Relaxed structures from a DFT study of SiBrCl2 adsorbed on Si-terminated hexagonal MoSi2(10-11)

They can include metastable forms and reference structures, such as a clean host or a free molecule. Learned potentials proposed many of the starting structures, and made any amorphous part.

A slab (BrCl2Mo18Si43), relaxed in rev-vdW-DF2 with the first 27 atoms held:
64
Lattice="10.3614 0 0 -1.1248 10.3002 0 0 0 22.5" pbc="T T F"
Si 4.466 0.665 6
Si 9.451 2.389 6.018
Si 7.545 4.098 6
Si 2.169 5.822 6.018
Si 0.262 7.532 6
Si 5.248 9.255 6.018
Si 1.502 1.751 6.596
Si 4.58 5.184 6.596
Si 7.659 8.617 6.596
Si 7.383 1.099 7.139
Mo 5.476 2.832 7.148
Si 0.1 4.532 7.139
Mo 8.555 6.265 7.148
Si 3.179 7.965 7.139
Mo 1.273 9.699 7.148
Mo 9.818 0.487 7.717
Mo 2.536 3.92 7.717
Mo 5.614 7.354 7.717
Si 3.408 1.566 8.296
Mo 8.417 3.292 8.287
Si 6.487 4.999 8.296
Mo 1.134 6.726 8.287
Si -0.796 8.433 8.296
Mo 4.213 10.159 8.287
Si 0.491 2.657 8.839
Si 3.57 6.09 8.839
Si 6.649 9.524 8.839
Si 1.389 0.373 9.383
Si 6.373 2.108 9.428
Si 4.467 3.805 9.377
Si 9.444 5.546 9.423
Si 7.546 7.239 9.374
Si 2.157 8.955 9.425
Si 8.768 1.471 10.075
Si 1.484 4.916 10.068
Si 4.569 8.344 10.084
Si 4.298 0.812 10.528
Mo 2.331 2.55 10.539
Mo 5.426 5.992 10.476
Mo 8.498 9.419 10.476
Si 7.348 4.274 10.582
Si 0.074 7.696 10.589
Mo 9.759 3.63 11.144
Mo 6.713 0.189 11.187
Mo 2.504 7.058 11.183
Mo 5.276 3.046 11.614
Mo 8.342 6.485 11.607
Mo 1.063 9.902 11.618
Si 0.288 1.257 11.828
Si 3.41 4.714 11.833
Si 6.476 8.139 11.829
Si 7.68 2.411 12.227
Si 0.366 5.826 12.25
Si 3.476 9.254 12.234
Si 3.447 1.571 12.732
Si 1.411 3.549 12.732
Si 8.79 0.009 12.843
Si 6.321 5.173 12.828
Si 4.572 6.869 12.838
Si 9.381 8.588 12.819
Si 1.442 3.181 15.061
Cl 1.275 1.254 15.769
Br -0.344 4.319 15.783
Cl 3.128 4.029 15.887

A slab (BrCl2Mo18Si43), relaxed in rev-vdW-DF2 with the first 27 atoms held:
64
Lattice="10.3614 0 0 -1.1248 10.3002 0 0 0 22.5" pbc="T T F"
Si 4.466 0.665 6
Si 9.451 2.389 6.018
Si 7.545 4.098 6
Si 2.169 5.822 6.018
Si 0.262 7.532 6
Si 5.248 9.255 6.018
Si 1.502 1.751 6.596
Si 4.58 5.184 6.596
Si 7.659 8.617 6.596
Si 7.383 1.099 7.139
Mo 5.476 2.832 7.148
Si 0.1 4.532 7.139
Mo 8.555 6.265 7.148
Si 3.179 7.965 7.139
Mo 1.273 9.699 7.148
Mo 9.818 0.487 7.717
Mo 2.536 3.92 7.717
Mo 5.614 7.354 7.717
Si 3.408 1.566 8.296
Mo 8.417 3.292 8.287
Si 6.487 4.999 8.296
Mo 1.134 6.726 8.287
Si -0.796 8.433 8.296
Mo 4.213 10.159 8.287
Si 0.491 2.657 8.839
Si 3.57 6.09 8.839
Si 6.649 9.524 8.839
Si 1.389 0.372 9.383
Si 6.373 2.108 9.427
Si 4.467 3.805 9.377
Si 9.443 5.546 9.423
Si 7.546 7.24 9.374
Si 2.157 8.955 9.426
Si 8.768 1.471 10.075
Si 1.484 4.916 10.068
Si 4.569 8.344 10.084
Si 4.298 0.812 10.526
Mo 2.33 2.549 10.541
Mo 5.426 5.992 10.475
Mo 8.498 9.419 10.477
Si 7.346 4.274 10.581
Si 0.075 7.696 10.59
Mo 9.756 3.631 11.14
Mo 6.713 0.189 11.187
Mo 2.505 7.058 11.184
Mo 5.275 3.047 11.614
Mo 8.342 6.485 11.608
Mo 1.063 9.902 11.618
Si 0.287 1.257 11.829
Si 3.408 4.712 11.832
Si 6.476 8.139 11.83
Si 7.68 2.411 12.226
Si 0.367 5.823 12.25
Si 3.476 9.254 12.234
Si 3.454 1.567 12.732
Si 1.403 3.547 12.732
Si 8.79 0.01 12.844
Si 6.321 5.173 12.828
Si 4.572 6.868 12.838
Si 9.381 8.589 12.82
Si 1.39 3.16 15.059
Cl -0.356 4.06 15.704
Cl 1.36 1.223 15.761
Br 3.116 4.226 15.979

A slab (BrCl2Mo18Si43), relaxed in rev-vdW-DF2 with the first 27 atoms held:
64
Lattice="10.3614 0 0 -1.1248 10.3002 0 0 0 22.5" pbc="T T F"
Si 4.466 0.665 6
Si 9.451 2.389 6.018
Si 7.545 4.098 6
Si 2.169 5.822 6.018
Si 0.262 7.532 6
Si 5.248 9.255 6.018
Si 1.502 1.751 6.596
Si 4.58 5.184 6.596
Si 7.659 8.617 6.596
Si 7.383 1.099 7.139
Mo 5.476 2.832 7.148
Si 0.1 4.532 7.139
Mo 8.555 6.265 7.148
Si 3.179 7.965 7.139
Mo 1.273 9.699 7.148
Mo 9.818 0.487 7.717
Mo 2.536 3.92 7.717
Mo 5.614 7.354 7.717
Si 3.408 1.566 8.296
Mo 8.417 3.292 8.287
Si 6.487 4.999 8.296
Mo 1.134 6.726 8.287
Si -0.796 8.433 8.296
Mo 4.213 10.159 8.287
Si 0.491 2.657 8.839
Si 3.57 6.09 8.839
Si 6.649 9.524 8.839
Si 1.389 0.372 9.373
Si 6.362 2.11 9.437
Si 4.469 3.807 9.37
Si 9.436 5.541 9.426
Si 7.545 7.234 9.376
Si 2.159 8.972 9.433
Si 8.766 1.482 10.094
Si 1.482 4.917 10.081
Si 4.563 8.352 10.088
Mo 2.337 2.56 10.474
Mo 5.422 5.994 10.462
Mo 8.497 9.419 10.468
Si 4.267 0.85 10.588
Si 7.35 4.241 10.633
Si 0.07 7.711 10.596
Mo 6.701 0.194 11.174
Mo 9.797 3.639 11.156
Mo 2.504 7.062 11.188
Mo 5.25 3.065 11.601
Mo 8.335 6.48 11.619
Mo 1.046 9.928 11.618
Si 0.302 1.288 11.833
Si 3.393 4.713 11.81
Si 6.472 8.141 11.838
Si 0.383 5.838 12.227
Si 3.453 9.304 12.235
Si 7.65 2.39 12.403
Si 3.236 1.741 12.84
Si 1.488 3.441 12.82
Si 6.268 5.168 12.803
Si 4.568 6.884 12.822
Si 9.375 8.603 12.831
Si 7.634 10.284 12.795
Si 7.946 2.471 14.778
Cl 9.858 2.117 15.503
Br 6.591 0.912 15.663
Cl 7.407 4.274 15.663

A slab (BrCl2Mo18Si43), relaxed in rev-vdW-DF2 with the first 27 atoms held:
64
Lattice="10.3614 0 0 -1.1248 10.3002 0 0 0 22.5" pbc="T T F"
Si 4.466 0.665 6
Si 9.451 2.389 6.018
Si 7.545 4.098 6
Si 2.169 5.822 6.018
Si 0.262 7.532 6
Si 5.248 9.255 6.018
Si 1.502 1.751 6.596
Si 4.58 5.184 6.596
Si 7.659 8.617 6.596
Si 7.383 1.099 7.139
Mo 5.476 2.832 7.148
Si 0.1 4.532 7.139
Mo 8.555 6.265 7.148
Si 3.179 7.965 7.139
Mo 1.273 9.699 7.148
Mo 9.818 0.487 7.717
Mo 2.536 3.92 7.717
Mo 5.614 7.354 7.717
Si 3.408 1.566 8.296
Mo 8.417 3.292 8.287
Si 6.487 4.999 8.296
Mo 1.134 6.726 8.287
Si -0.796 8.433 8.296
Mo 4.213 10.159 8.287
Si 0.491 2.657 8.839
Si 3.57 6.09 8.839
Si 6.649 9.524 8.839
Si 1.391 0.374 9.37
Si 6.357 2.108 9.426
Si 4.466 3.801 9.376
Si 9.442 5.538 9.434
Si 7.547 7.239 9.373
Si 2.158 8.976 9.437
Si 8.765 1.484 10.082
Si 1.484 4.918 10.088
Si 4.562 8.348 10.092
Mo 2.343 2.561 10.462
Mo 5.418 5.985 10.468
Mo 8.495 9.427 10.474
Si 4.271 0.808 10.632
Si 7.353 4.278 10.597
Si 0.063 7.717 10.589
Mo 6.718 0.205 11.156
Mo 9.787 3.628 11.189
Mo 2.497 7.061 11.175
Mo 5.256 3.047 11.619
Mo 8.328 6.495 11.619
Mo 1.047 9.932 11.6
Si 0.315 1.28 11.81
Si 3.393 4.707 11.837
Si 6.459 8.155 11.831
Si 7.665 2.404 12.228
Si 0.374 5.87 12.235
Si 3.45 9.258 12.402
Si 8.768 0.008 12.821
Si 3.19 1.735 12.803
Si 1.488 3.449 12.822
Si 6.297 5.168 12.831
Si 4.558 6.851 12.794
Si 9.394 8.61 12.84
Si 3.706 9.329 14.785
Cl 2.439 7.885 15.569
Br 5.758 8.947 15.617
Cl 4.256 0.821 15.672
